Relaxed structures from a DFT study of Ta(NtBu)(NEt2)3 adsorbed on Si0.5Ge0.5(100)-(2×1), with one H on each dimer atom

They can include metastable forms and reference structures, such as a clean host or a free molecule. Learned potentials proposed many of the starting structures, and made any amorphous part.

A slab (C16Ge56H87N4Si56Ta), relaxed in r2SCAN+rVV10 with the first 64 atoms held:
220
Lattice="15.6507 0 0 0 15.6507 0 0 0 35" pbc="T T F"
H 3.106 1.932 5.044
H 12.511 1.949 5.015
H 0.802 1.977 5.049
H 4.72 1.985 5.044
H 7.021 1.953 5.046
H 8.6 1.961 5.017
H 10.97 1.971 5.021
H 14.876 1.952 5.017
H 0.786 5.855 5
H 3.148 5.877 5.029
H 4.722 5.863 5.037
H 7.016 5.871 5.036
H 8.607 5.855 5.006
H 10.966 5.875 5.018
H 12.543 5.861 5.042
H 14.841 5.87 5.036
H 0.775 9.786 5.017
H 3.144 9.796 5.021
H 4.685 9.774 5.015
H 7.051 9.777 5.017
H 8.627 9.803 5.049
H 10.931 9.757 5.044
H 12.545 9.81 5.044
H 14.847 9.778 5.046
H 0.782 13.68 5.006
H 3.14 13.701 5.018
H 4.718 13.687 5.042
H 7.015 13.696 5.036
H 8.612 13.68 5
H 10.973 13.703 5.029
H 12.547 13.688 5.037
H 14.841 13.697 5.036
Si 1.956 1.956 5.959
Si 5.869 1.956 5.959
Ge 9.782 1.956 5.959
Ge 13.694 1.956 5.959
Ge 1.956 5.869 5.959
Si 5.869 5.869 5.959
Ge 9.782 5.869 5.959
Si 13.694 5.869 5.959
Ge 1.956 9.782 5.959
Ge 5.869 9.782 5.959
Si 9.782 9.782 5.959
Si 13.694 9.782 5.959
Ge 1.956 13.694 5.959
Si 5.869 13.694 5.959
Ge 9.782 13.694 5.959
Si 13.694 13.694 5.959
Ge 1.956 0 7.343
Si 5.869 0 7.343
Si 9.782 0 7.343
Si 13.694 0 7.343
Si 1.956 3.913 7.343
Ge 5.869 3.913 7.343
Ge 9.782 3.913 7.343
Ge 13.694 3.913 7.343
Si 1.956 7.825 7.343
Si 5.869 7.825 7.343
Ge 9.782 7.825 7.343
Si 13.694 7.825 7.343
Ge 1.956 11.738 7.343
Ge 5.869 11.738 7.343
Si 9.782 11.738 7.343
Ge 13.694 11.738 7.343
Ge 0.024 3.917 8.744
Si 11.74 3.936 8.714
Si 3.893 3.965 8.701
Ge 0 7.826 8.723
Si 3.914 7.77 8.675
Si 11.765 7.794 8.687
Ge 7.85 11.743 8.742
Si 3.915 11.765 8.716
Si 11.718 11.789 8.705
Si 3.939 15.619 8.69
Ge 7.825 15.648 8.72
Si 11.739 15.59 8.676
Ge 7.82 3.955 8.786
Ge 7.794 7.791 8.76
Ge 15.645 11.781 8.789
Ge 15.62 15.617 8.764
Ge 11.76 1.93 9.984
Ge 3.94 1.958 9.983
Ge 3.933 9.761 9.988
Ge 11.762 9.78 9.987
Si 7.805 1.958 10.056
Si 15.629 1.952 10.063
Si 3.942 5.875 10.133
Si 7.8 9.777 10.057
Si 15.627 9.785 10.063
Si 11.768 13.698 10.142
Si 7.791 5.881 10.23
Ge 11.753 5.874 10.165
Ge 15.639 5.875 10.223
Ge 3.929 13.699 10.176
Ge 7.812 13.699 10.223
Si 15.616 13.706 10.237
Ge 1.956 1.935 11.364
Si 5.879 1.934 11.353
Ge 9.773 1.951 11.361
Si 13.695 1.956 11.36
Ge 1.947 9.783 11.37
Si 5.872 9.791 11.36
Ge 9.772 9.751 11.361
Si 13.698 9.76 11.362
Ge 2.017 5.874 11.611
Si 5.845 5.898 11.581
Ge 9.757 5.902 11.637
Si 13.679 5.867 11.635
Ge 1.93 13.731 11.648
Si 5.861 13.692 11.645
Ge 9.836 13.695 11.615
Si 13.672 13.722 11.594
Si 5.873 0.109 12.844
Si 13.715 0.121 12.841
Ge 5.846 3.812 12.846
Si 13.665 3.799 12.826
Si 5.882 7.947 12.826
Si 13.692 7.926 12.842
Si 5.849 11.623 12.845
Si 1.94 0.133 12.915
Ge 9.777 0.106 12.943
Ge 1.983 3.804 12.931
Ge 9.804 3.808 12.932
Ge 1.956 7.93 12.943
Si 9.763 7.947 12.914
Ge 1.973 11.638 12.95
Ge 9.797 11.616 12.926
Ge 13.667 11.635 12.864
Ge 3.929 0.72 14.122
Si 7.772 0.698 14.115
Si 15.635 0.72 14.078
Ge 11.8 0.758 14.15
Si 3.941 3.163 14.136
Si 11.793 3.203 14.114
Ge 15.589 3.168 14.102
Si 7.799 8.521 14.076
Ge 11.749 8.538 14.123
Si 15.595 8.504 14.107
Si 3.968 11.031 14.122
Ge 7.771 10.975 14.128
Si 11.749 10.981 14.136
Ge 7.8 3.147 14.161
Ge 3.978 8.586 14.151
Ge 15.62 10.947 14.167
H 3.986 0.155 15.549
H 7.725 0.161 15.507
H 15.646 0.241 15.492
H 4.016 3.687 15.531
H 15.512 3.709 15.538
H 11.831 3.75 15.502
H 7.753 7.985 15.469
H 15.549 7.966 15.5
H 11.774 11.497 15.535
H 4.015 11.569 15.514
H 11.831 0.207 15.585
H 7.751 3.679 15.603
H 4.036 8.038 15.585
H 11.787 7.974 15.552
H 15.563 11.434 15.621
H 7.734 11.498 15.573
H 14.647 13.747 15.859
H 1.319 13.732 15.969
H 1.924 4.201 16.725
H 13.781 14.94 16.814
H 1.17 1.868 16.881
C 14.478 14.1 16.89
H 12.997 1.754 17.082
C 1.205 13.718 17.07
H 14.709 2.07 17.188
H 12.901 12.654 17.233
H 2.867 1.957 17.264
H 0.988 12.671 17.334
H 13.576 4.192 17.4
H 3.32 13.457 17.401
N 0.096 14.581 17.439
H 2.791 15.145 17.429
C 1.872 2.241 17.64
C 1.776 3.761 17.712
C 13.826 12.991 17.709
C 2.517 14.128 17.713
C 13.783 2.076 17.781
H 14.483 12.125 17.814
H 0.795 4.069 18.082
C 13.504 3.501 18.242
H 11.169 1.247 18.304
H 2.537 4.178 18.375
H 11.694 15.224 18.526
H 12.502 3.599 18.664
H 13.585 13.356 18.711
H 2.448 14.091 18.804
N 13.933 1.106 18.864
N 1.591 1.558 18.9
H 4.385 2.071 18.88
Ta 0.071 0.265 18.968
C 11.518 0.52 19.042
H 14.226 3.804 19.004
H 4.043 0.446 19.489
C 3.96 1.511 19.716
H 10.713 0.374 19.764
C 12.783 0.989 19.753
C 2.508 1.892 19.988
H 2.454 2.966 20.216
H 12.585 1.948 20.253
H 13.055 0.28 20.535
H 15.176 12.511 20.549
H 1.285 12.658 20.453
H 4.571 1.723 20.595
N 0.181 15.113 20.556
H 2.155 1.367 20.875
C 0.424 12.76 21.117
C 0.331 14.197 21.649
H 2.478 14.486 21.758
H 0.529 12.044 21.936
H 13.855 14.055 22.045
C 1.611 14.543 22.421
C 14.769 14.321 22.581
H 1.549 15.557 22.82
H 14.673 15.348 22.94
H 1.764 13.852 23.254
H 14.87 13.656 23.442

A slab (C16Ge56H87N4Si56Ta), relaxed in r2SCAN+rVV10 with the first 64 atoms held:
220
Lattice="15.6507 0 0 0 15.6507 0 0 0 35" pbc="T T F"
H 3.106 1.932 5.044
H 12.511 1.949 5.015
H 0.802 1.977 5.049
H 4.72 1.985 5.044
H 7.021 1.953 5.046
H 8.6 1.961 5.017
H 10.97 1.971 5.021
H 14.876 1.952 5.017
H 0.786 5.855 5
H 3.148 5.877 5.029
H 4.722 5.863 5.037
H 7.016 5.871 5.036
H 8.607 5.855 5.006
H 10.966 5.875 5.018
H 12.543 5.861 5.042
H 14.841 5.87 5.036
H 0.775 9.786 5.017
H 3.144 9.796 5.021
H 4.685 9.774 5.015
H 7.051 9.777 5.017
H 8.627 9.803 5.049
H 10.931 9.757 5.044
H 12.545 9.81 5.044
H 14.847 9.778 5.046
H 0.782 13.68 5.006
H 3.14 13.701 5.018
H 4.718 13.687 5.042
H 7.015 13.696 5.036
H 8.612 13.68 5
H 10.973 13.703 5.029
H 12.547 13.688 5.037
H 14.841 13.697 5.036
Si 1.956 1.956 5.959
Si 5.869 1.956 5.959
Ge 9.782 1.956 5.959
Ge 13.694 1.956 5.959
Ge 1.956 5.869 5.959
Si 5.869 5.869 5.959
Ge 9.782 5.869 5.959
Si 13.694 5.869 5.959
Ge 1.956 9.782 5.959
Ge 5.869 9.782 5.959
Si 9.782 9.782 5.959
Si 13.694 9.782 5.959
Ge 1.956 13.694 5.959
Si 5.869 13.694 5.959
Ge 9.782 13.694 5.959
Si 13.694 13.694 5.959
Ge 1.956 0 7.343
Si 5.869 0 7.343
Si 9.782 0 7.343
Si 13.694 0 7.343
Si 1.956 3.913 7.343
Ge 5.869 3.913 7.343
Ge 9.782 3.913 7.343
Ge 13.694 3.913 7.343
Si 1.956 7.825 7.343
Si 5.869 7.825 7.343
Ge 9.782 7.825 7.343
Si 13.694 7.825 7.343
Ge 1.956 11.738 7.343
Ge 5.869 11.738 7.343
Si 9.782 11.738 7.343
Ge 13.694 11.738 7.343
Ge 7.826 0.001 8.72
Ge 0.025 3.92 8.745
Si 11.741 3.938 8.716
Si 3.891 3.965 8.706
Ge 0 7.822 8.723
Si 3.914 7.767 8.678
Si 11.766 7.792 8.688
Ge 7.851 11.745 8.74
Si 3.914 11.762 8.715
Si 11.717 11.789 8.701
Si 3.939 15.621 8.689
Si 11.739 15.593 8.674
Ge 7.821 3.956 8.788
Ge 7.794 7.791 8.761
Ge 15.646 11.777 8.788
Ge 15.619 15.617 8.761
Ge 11.759 1.933 9.986
Ge 3.935 1.957 9.99
Ge 3.934 9.758 9.989
Ge 11.765 9.781 9.982
Si 7.804 1.959 10.059
Si 15.629 1.953 10.058
Si 3.938 5.874 10.144
Si 7.804 9.779 10.054
Si 15.63 9.78 10.062
Si 11.766 13.699 10.133
Si 7.791 5.881 10.234
Ge 11.757 5.872 10.173
Ge 15.643 5.876 10.23
Ge 3.931 13.699 10.168
Ge 7.815 13.702 10.218
Si 15.616 13.705 10.228
Ge 1.947 1.933 11.37
Si 5.877 1.935 11.357
Ge 9.773 1.953 11.366
Si 13.698 1.963 11.356
Ge 1.948 9.768 11.372
Si 5.877 9.797 11.357
Ge 9.778 9.753 11.356
Si 13.7 9.762 11.356
Ge 2.014 5.876 11.635
Si 5.845 5.9 11.588
Ge 9.758 5.903 11.641
Si 13.687 5.867 11.645
Ge 1.931 13.727 11.632
Si 5.864 13.693 11.636
Ge 9.84 13.697 11.61
Si 13.669 13.72 11.58
Si 5.874 0.102 12.839
Si 13.707 0.118 12.822
Si 13.674 3.795 12.839
Si 13.695 7.935 12.841
Si 5.884 7.956 12.823
Si 5.853 11.632 12.841
Si 1.939 0.118 12.911
Ge 9.781 0.104 12.945
Ge 1.975 3.794 12.946
Ge 5.844 3.812 12.856
Ge 9.803 3.809 12.94
Si 9.768 7.952 12.912
Ge 1.977 11.635 12.925
Ge 9.806 11.619 12.915
Ge 13.668 11.639 12.853
Ge 1.964 7.936 12.978
Ge 3.928 0.703 14.117
Si 7.771 0.689 14.111
Si 15.624 0.687 14.072
Ge 11.806 0.76 14.147
Si 3.936 3.142 14.134
Ge 15.589 3.138 14.127
Si 11.795 3.204 14.116
Si 7.803 8.538 14.064
Ge 11.751 8.547 14.124
Si 15.585 8.53 14.119
Ge 7.781 10.989 14.119
Si 11.754 10.99 14.135
Si 3.966 11.051 14.11
Ge 7.799 3.135 14.163
Ge 4.002 8.609 14.168
Ge 15.627 10.978 14.163
H 3.969 0.143 15.548
H 7.722 0.153 15.504
H 15.575 0.151 15.465
H 3.999 3.633 15.536
H 11.842 3.745 15.507
H 7.76 8.011 15.458
H 15.492 7.995 15.51
H 11.79 11.515 15.531
H 3.98 11.626 15.485
H 11.865 0.214 15.583
H 7.75 3.645 15.612
H 15.519 3.644 15.578
H 11.79 7.982 15.553
H 4.117 8.072 15.602
H 7.77 11.518 15.559
H 15.58 11.516 15.603
H 1.919 6.591 15.689
H 3.291 5.686 16.346
H 1.663 4.98 16.361
H 5.971 5.276 16.516
C 2.231 5.906 16.48
H 1.888 8.737 16.523
H 8.356 6.018 16.629
H 6.116 6.987 16.86
H 5.624 10.411 16.877
C 6.296 5.994 17.288
H 5.71 3.246 17.463
C 7.789 5.825 17.543
C 2.248 8.927 17.547
H 3.056 9.657 17.46
H 7.624 9.037 17.57
H 6.338 11.848 17.633
C 5.703 10.976 17.809
H 8.034 4.812 17.868
C 2.002 6.51 17.86
H 0.725 10.424 17.9
H 4.057 3.556 18.002
H 0.934 6.727 18.006
N 2.802 7.706 18.114
H 4.704 11.323 18.084
C 5.083 3.401 18.345
H 8.123 6.524 18.312
C 1.114 9.521 18.375
H 8.354 10.449 18.357
N 5.466 5.871 18.482
H 0.283 8.82 18.483
C 7.677 9.603 18.503
H 2.248 5.746 18.611
H 5.116 2.486 18.938
C 6.278 10.081 18.91
N 5.41 8.956 19.094
C 5.559 4.59 19.173
Ta 4.461 7.453 19.203
H 8.091 8.953 19.276
H 1.474 9.779 19.373
H 6.589 4.407 19.511
H 4.961 4.654 20.087
H 7.008 11.749 20.105
C 6.368 10.871 20.222
H 5.375 11.2 20.531
H 2.937 5.469 20.626
H 1.287 7.319 20.742
H 6.785 10.241 21.011
N 4.022 7.197 21.119
C 2.997 6.207 21.439
C 1.613 6.81 21.651
H 0.884 6.036 21.901
H 4.85 8.905 21.971
H 6.557 7.125 22.18
H 3.305 5.632 22.323
C 4.549 7.904 22.282
H 1.621 7.54 22.462
C 5.739 7.183 22.903
H 3.757 8.027 23.033
H 5.477 6.164 23.197
H 6.097 7.709 23.791

A slab (C16Ge56H87N4Si56Ta), relaxed in r2SCAN+rVV10 with the first 64 atoms held:
220
Lattice="15.6507 0 0 0 15.6507 0 0 0 35" pbc="T T F"
H 3.106 1.932 5.044
H 12.511 1.949 5.015
H 0.802 1.977 5.049
H 4.72 1.985 5.044
H 7.021 1.953 5.046
H 8.6 1.961 5.017
H 10.97 1.971 5.021
H 14.876 1.952 5.017
H 0.786 5.855 5
H 3.148 5.877 5.029
H 4.722 5.863 5.037
H 7.016 5.871 5.036
H 8.607 5.855 5.006
H 10.966 5.875 5.018
H 12.543 5.861 5.042
H 14.841 5.87 5.036
H 0.775 9.786 5.017
H 3.144 9.796 5.021
H 4.685 9.774 5.015
H 7.051 9.777 5.017
H 8.627 9.803 5.049
H 10.931 9.757 5.044
H 12.545 9.81 5.044
H 14.847 9.778 5.046
H 0.782 13.68 5.006
H 3.14 13.701 5.018
H 4.718 13.687 5.042
H 7.015 13.696 5.036
H 8.612 13.68 5
H 10.973 13.703 5.029
H 12.547 13.688 5.037
H 14.841 13.697 5.036
Si 1.956 1.956 5.959
Si 5.869 1.956 5.959
Ge 9.782 1.956 5.959
Ge 13.694 1.956 5.959
Ge 1.956 5.869 5.959
Si 5.869 5.869 5.959
Ge 9.782 5.869 5.959
Si 13.694 5.869 5.959
Ge 1.956 9.782 5.959
Ge 5.869 9.782 5.959
Si 9.782 9.782 5.959
Si 13.694 9.782 5.959
Ge 1.956 13.694 5.959
Si 5.869 13.694 5.959
Ge 9.782 13.694 5.959
Si 13.694 13.694 5.959
Ge 1.956 0 7.343
Si 5.869 0 7.343
Si 9.782 0 7.343
Si 13.694 0 7.343
Si 1.956 3.913 7.343
Ge 5.869 3.913 7.343
Ge 9.782 3.913 7.343
Ge 13.694 3.913 7.343
Si 1.956 7.825 7.343
Si 5.869 7.825 7.343
Ge 9.782 7.825 7.343
Si 13.694 7.825 7.343
Ge 1.956 11.738 7.343
Ge 5.869 11.738 7.343
Si 9.782 11.738 7.343
Ge 13.694 11.738 7.343
Ge 7.826 0 8.72
Ge 0.025 3.921 8.745
Si 11.741 3.94 8.717
Si 3.89 3.965 8.706
Ge 0.001 7.824 8.725
Si 3.912 7.767 8.678
Si 11.766 7.791 8.689
Ge 7.851 11.746 8.738
Si 3.914 11.762 8.715
Si 11.717 11.788 8.702
Si 3.94 15.621 8.689
Si 11.739 15.595 8.674
Ge 7.821 3.953 8.786
Ge 7.795 7.789 8.759
Ge 15.646 11.778 8.788
Ge 15.62 15.618 8.762
Ge 11.762 1.935 9.988
Ge 3.937 1.956 9.989
Ge 3.929 9.758 9.99
Si 7.803 9.779 10.047
Ge 11.761 9.779 9.983
Si 7.805 1.958 10.059
Si 15.63 1.954 10.06
Si 3.934 5.875 10.145
Si 15.63 9.784 10.065
Si 11.762 13.701 10.131
Si 7.792 5.878 10.229
Ge 11.761 5.874 10.176
Ge 15.642 5.876 10.232
Ge 3.933 13.699 10.168
Ge 7.815 13.701 10.219
Si 15.616 13.705 10.229
Si 5.878 9.793 11.347
Ge 1.95 1.934 11.37
Si 5.878 1.933 11.357
Ge 9.775 1.952 11.365
Si 13.701 1.967 11.362
Ge 1.946 9.776 11.38
Ge 9.771 9.755 11.355
Si 13.697 9.758 11.354
Ge 2.009 5.877 11.639
Si 5.845 5.894 11.581
Ge 9.757 5.903 11.637
Ge 1.935 13.727 11.633
Si 5.865 13.692 11.637
Ge 9.837 13.696 11.614
Si 13.664 13.724 11.574
Si 13.69 5.87 11.654
Si 5.877 0.103 12.842
Si 13.706 0.118 12.822
Si 5.888 7.95 12.81
Si 5.856 11.624 12.831
Ge 13.655 11.642 12.836
Si 1.941 0.118 12.909
Ge 9.781 0.105 12.947
Ge 1.977 3.792 12.95
Ge 5.846 3.81 12.853
Ge 9.806 3.81 12.934
Si 13.68 3.798 12.851
Si 13.697 7.94 12.854
Si 9.761 7.951 12.906
Ge 1.981 11.644 12.942
Ge 9.8 11.617 12.923
Ge 1.945 7.94 12.98
Ge 3.928 0.702 14.117
Si 7.773 0.696 14.115
Si 15.626 0.678 14.072
Ge 11.806 0.76 14.148
Si 3.941 3.142 14.138
Ge 15.596 3.129 14.137
Si 11.795 3.204 14.116
Si 7.798 8.523 14.069
Ge 11.741 8.54 14.12
Ge 3.996 8.597 14.14
Si 15.581 8.558 14.136
Si 3.98 11.039 14.112
Ge 7.771 10.976 14.122
Si 11.753 10.988 14.134
Ge 15.61 11.002 14.149
Ge 7.802 3.145 14.163
H 3.967 0.139 15.547
H 15.579 0.14 15.464
H 7.725 0.159 15.507
H 4.011 3.633 15.544
H 11.831 3.745 15.506
H 1.161 5.872 15.539
H 11.761 7.944 15.534
H 7.747 7.985 15.462
H 15.51 8.07 15.542
H 11.795 11.536 15.52
H 4.049 11.58 15.501
H 11.866 0.214 15.584
H 15.546 3.622 15.593
H 7.753 3.676 15.606
H 4.113 8.058 15.57
H 7.729 11.501 15.567
H 15.526 11.558 15.579
H 2.727 5.404 16.208
H 14.674 5.797 16.305
C 1.847 6.03 16.375
H 2.156 7.077 16.367
H 2.492 9.716 16.718
H 13.091 9.497 16.978
H 1.826 12.115 16.984
H 0.798 9.911 17.113
H 13.79 6.986 17.249
C 14.454 6.122 17.333
H 12.827 4.707 17.55
C 1.807 10.024 17.525
H 0.895 4.643 17.736
C 1.184 5.704 17.706
H 4.548 9.428 17.686
H 11.662 10.209 17.75
H 14.521 11.384 17.836
C 12.506 9.53 17.901
C 2.045 11.493 17.855
N 0.029 6.551 17.995
C 13.737 5.002 18.078
H 4.228 7.741 18.098
H 12.118 8.528 18.097
H 3.082 11.684 18.139
H 14.367 4.115 18.172
H 1.933 5.824 18.5
C 4.385 8.738 18.517
H 13.121 12.115 18.641
N 1.919 9.119 18.664
H 1.398 11.807 18.676
C 13.936 11.396 18.758
H 13.465 5.335 19.082
H 5.298 8.722 19.117
C 13.392 9.994 19.06
N 14.476 9.068 19.211
Ta 0.306 8.079 19.255
C 3.192 9.158 19.37
H 14.583 11.73 19.571
H 3.377 10.161 19.781
H 3.118 8.496 20.238
H 11.726 10.711 20.265
C 12.573 10.027 20.356
H 0.379 4.778 20.458
H 2.25 6.42 20.54
H 12.193 9.03 20.586
N 0.519 7.453 21.122
H 13.199 10.358 21.187
C 1.5 6.393 21.345
C 0.89 4.997 21.398
H 1.661 4.241 21.562
H 14.463 8.233 22.014
H 0.16 4.915 22.204
H 2.065 6.601 22.264
C 15.439 7.852 22.32
H 0.642 9.823 22.511
H 15.254 6.976 22.956
C 0.525 8.922 23.117
H 1.52 8.584 23.413
H 15.625 9.182 24.024

A slab (C16Ge56H87N4Si56Ta), relaxed in r2SCAN+rVV10 with the first 64 atoms held:
220
Lattice="15.6507 0 0 0 15.6507 0 0 0 35" pbc="T T F"
H 3.106 1.932 5.044
H 12.511 1.949 5.015
H 0.802 1.977 5.049
H 4.72 1.985 5.044
H 7.021 1.953 5.046
H 8.6 1.961 5.017
H 10.97 1.971 5.021
H 14.876 1.952 5.017
H 0.786 5.855 5
H 3.148 5.877 5.029
H 4.722 5.863 5.037
H 7.016 5.871 5.036
H 8.607 5.855 5.006
H 10.966 5.875 5.018
H 12.543 5.861 5.042
H 14.841 5.87 5.036
H 0.775 9.786 5.017
H 3.144 9.796 5.021
H 4.685 9.774 5.015
H 7.051 9.777 5.017
H 8.627 9.803 5.049
H 10.931 9.757 5.044
H 12.545 9.81 5.044
H 14.847 9.778 5.046
H 0.782 13.68 5.006
H 3.14 13.701 5.018
H 4.718 13.687 5.042
H 7.015 13.696 5.036
H 8.612 13.68 5
H 10.973 13.703 5.029
H 12.547 13.688 5.037
H 14.841 13.697 5.036
Si 1.956 1.956 5.959
Si 5.869 1.956 5.959
Ge 9.782 1.956 5.959
Ge 13.694 1.956 5.959
Ge 1.956 5.869 5.959
Si 5.869 5.869 5.959
Ge 9.782 5.869 5.959
Si 13.694 5.869 5.959
Ge 1.956 9.782 5.959
Ge 5.869 9.782 5.959
Si 9.782 9.782 5.959
Si 13.694 9.782 5.959
Ge 1.956 13.694 5.959
Si 5.869 13.694 5.959
Ge 9.782 13.694 5.959
Si 13.694 13.694 5.959
Ge 1.956 0 7.343
Si 5.869 0 7.343
Si 9.782 0 7.343
Si 13.694 0 7.343
Si 1.956 3.913 7.343
Ge 5.869 3.913 7.343
Ge 9.782 3.913 7.343
Ge 13.694 3.913 7.343
Si 1.956 7.825 7.343
Si 5.869 7.825 7.343
Ge 9.782 7.825 7.343
Si 13.694 7.825 7.343
Ge 1.956 11.738 7.343
Ge 5.869 11.738 7.343
Si 9.782 11.738 7.343
Ge 13.694 11.738 7.343
Ge 7.825 0.001 8.721
Ge 0.024 3.921 8.743
Si 11.74 3.941 8.718
Si 3.891 3.963 8.703
Ge -0.001 7.825 8.722
Si 3.914 7.766 8.674
Si 11.766 7.793 8.692
Ge 7.851 11.741 8.743
Si 3.915 11.765 8.712
Si 11.716 11.787 8.705
Si 3.94 15.62 8.687
Si 11.739 15.595 8.677
Ge 7.822 3.956 8.79
Ge 7.795 7.788 8.762
Ge 15.646 11.781 8.785
Ge 15.62 15.618 8.759
Ge 11.758 1.936 9.989
Ge 3.935 1.955 9.986
Ge 3.936 9.759 9.979
Ge 11.762 9.78 9.991
Si 7.804 1.96 10.062
Si 15.628 1.953 10.056
Si 3.939 5.873 10.137
Si 7.806 9.773 10.058
Si 15.629 9.787 10.058
Si 11.765 13.699 10.134
Si 7.796 5.882 10.239
Ge 11.755 5.875 10.179
Ge 15.637 5.877 10.225
Ge 3.932 13.7 10.166
Ge 7.812 13.701 10.219
Si 15.618 13.707 10.227
Ge 1.947 1.93 11.364
Si 5.873 1.933 11.357
Ge 9.772 1.957 11.373
Si 13.7 1.966 11.357
Ge 9.773 9.742 11.371
Ge 1.952 9.777 11.357
Si 5.873 9.792 11.353
Si 13.703 9.769 11.359
Ge 2.011 5.872 11.618
Si 5.844 5.896 11.583
Si 13.687 5.872 11.65
Ge 1.935 13.73 11.632
Si 5.859 13.692 11.64
Ge 9.835 13.696 11.61
Si 13.672 13.723 11.577
Ge 9.76 5.908 11.658
Si 5.869 0.104 12.843
Si 13.709 0.119 12.818
Si 13.677 3.798 12.841
Si 13.698 7.944 12.845
Si 5.88 7.95 12.816
Si 5.851 11.625 12.838
Si 1.94 0.121 12.912
Ge 9.779 0.102 12.945
Ge 1.973 3.794 12.933
Ge 5.838 3.811 12.851
Ge 1.957 7.935 12.945
Si 9.774 7.952 12.948
Ge 1.985 11.637 12.921
Ge 9.798 11.619 12.917
Ge 13.67 11.649 12.857
Ge 9.803 3.812 12.954
Ge 3.924 0.716 14.123
Si 7.769 0.688 14.112
Si 15.624 0.69 14.071
Ge 11.808 0.751 14.143
Ge 15.594 3.141 14.127
Si 3.928 3.16 14.139
Si 11.801 3.192 14.112
Si 7.786 8.53 14.077
Si 15.601 8.54 14.105
Ge 3.982 8.592 14.146
Ge 11.773 8.566 14.146
Si 3.97 11.035 14.111
Ge 7.772 10.983 14.124
Si 11.75 11.009 14.132
Ge 7.79 3.135 14.163
Ge 15.637 10.986 14.155
H 7.72 0.153 15.505
H 15.575 0.154 15.465
H 3.972 3.683 15.536
H 11.864 3.709 15.506
H 7.686 7.999 15.469
H 15.56 8.01 15.497
H 4.01 11.58 15.5
H 11.755 11.567 15.514
H 3.963 0.152 15.552
H 11.871 0.21 15.581
H 7.709 3.644 15.612
H 15.55 3.648 15.577
H 4.043 8.045 15.582
H 11.872 8.014 15.574
H 7.731 11.513 15.567
H 15.625 11.522 15.593
H 9.71 6.599 15.722
H 9.401 5.013 16.432
H 11.048 5.675 16.42
H 13.744 5.295 16.543
C 9.992 5.927 16.535
H 9.678 8.773 16.533
H 0.489 5.997 16.681
H 13.915 7.002 16.895
H 13.469 10.374 16.851
C 14.074 6.005 17.32
H 10.892 9.68 17.425
H 13.453 3.265 17.487
C 10.064 8.977 17.544
C 15.561 5.808 17.588
H 15.45 9.01 17.615
H 14.177 11.828 17.583
C 13.534 10.963 17.77
H 0.135 4.789 17.909
C 9.763 6.572 17.896
H 8.593 10.528 17.894
H 11.797 3.595 18.003
H 8.7 6.822 18.023
H 12.533 11.321 18.019
N 10.591 7.753 18.13
C 12.816 3.427 18.359
H 0.25 6.496 18.365
C 8.966 9.624 18.381
H 0.522 10.437 18.379
N 13.231 5.892 18.506
H 8.118 8.95 18.523
C 15.488 9.598 18.534
H 9.978 5.821 18.668
C 14.086 10.094 18.904
H 12.829 2.511 18.952
N 13.208 8.979 19.101
C 13.297 4.609 19.196
Ta 12.244 7.486 19.223
H 0.234 8.965 19.33
H 9.356 9.895 19.365
H 14.319 4.41 19.548
H 12.686 4.679 20.102
H 14.801 11.792 20.065
C 14.157 10.919 20.195
H 13.16 11.259 20.48
H 10.684 5.534 20.668
H 9.07 7.422 20.749
H 14.559 10.31 21.007
N 11.8 7.248 21.141
C 10.754 6.283 21.469
C 9.381 6.917 21.666
H 8.635 6.161 21.921
H 12.669 8.943 21.979
H 14.328 7.123 22.218
C 12.34 7.953 22.299
H 11.046 5.715 22.363
H 9.4 7.656 22.467
C 13.508 7.207 22.934
H 11.548 8.105 23.044
H 13.219 6.199 23.235
H 13.873 7.732 23.82

The free adsorbate (C16H39N4Ta), relaxed in r2SCAN+rVV10:
60
C16H39N4Ta
Ta -0.065 -0.012 0.071
C 1.092 3.562 -1.323
C 1.714 2.636 -0.271
C 3.086 2.154 -0.759
C 1.881 3.4 1.048
N 0.85 1.513 -0.056
H 0.955 3.025 -2.264
H 1.732 4.429 -1.507
H 0.117 3.916 -0.983
H 3.762 2.996 -0.924
H 2.981 1.604 -1.696
H 3.532 1.487 -0.019
H 2.327 2.75 1.804
H 0.909 3.735 1.413
H 2.525 4.273 0.917
C -3.295 2.07 -0.668
C -2.263 1.434 -1.594
N -1.702 0.202 -1.051
C -2.495 -0.986 -1.355
C -2.228 -1.545 -2.749
H -2.828 2.334 0.283
H -4.121 1.386 -0.461
H -3.714 2.976 -1.113
H -1.449 2.139 -1.765
H -2.721 1.234 -2.573
H -3.565 -0.764 -1.235
H -2.276 -1.771 -0.618
H -2.432 -0.798 -3.517
H -2.855 -2.417 -2.95
H -1.181 -1.842 -2.833
C 0.477 -4.048 -0.71
C 1.062 -2.873 0.067
N 0.953 -1.595 -0.624
C 1.727 -1.483 -1.857
C 3.233 -1.626 -1.67
H 0.528 -4.962 -0.116
H 1.02 -4.229 -1.639
H -0.569 -3.859 -0.965
H 2.11 -3.09 0.32
H 0.544 -2.783 1.027
H 1.38 -2.22 -2.596
H 1.512 -0.503 -2.294
H 3.51 -2.633 -1.355
H 3.752 -1.422 -2.609
H 3.59 -0.921 -0.918
C 1.089 -0.272 3.861
C -0.049 0.459 3.156
N -0.528 -0.262 1.982
C -1.541 -1.274 2.271
C -2.94 -0.7 2.469
H 1.409 0.273 4.752
H 1.942 -0.37 3.187
H 0.787 -1.274 4.172
H 0.294 1.443 2.835
H -0.876 0.622 3.86
H -1.573 -1.999 1.445
H -1.24 -1.86 3.15
H -3.658 -1.492 2.692
H -2.961 0.015 3.292
H -3.259 -0.182 1.563
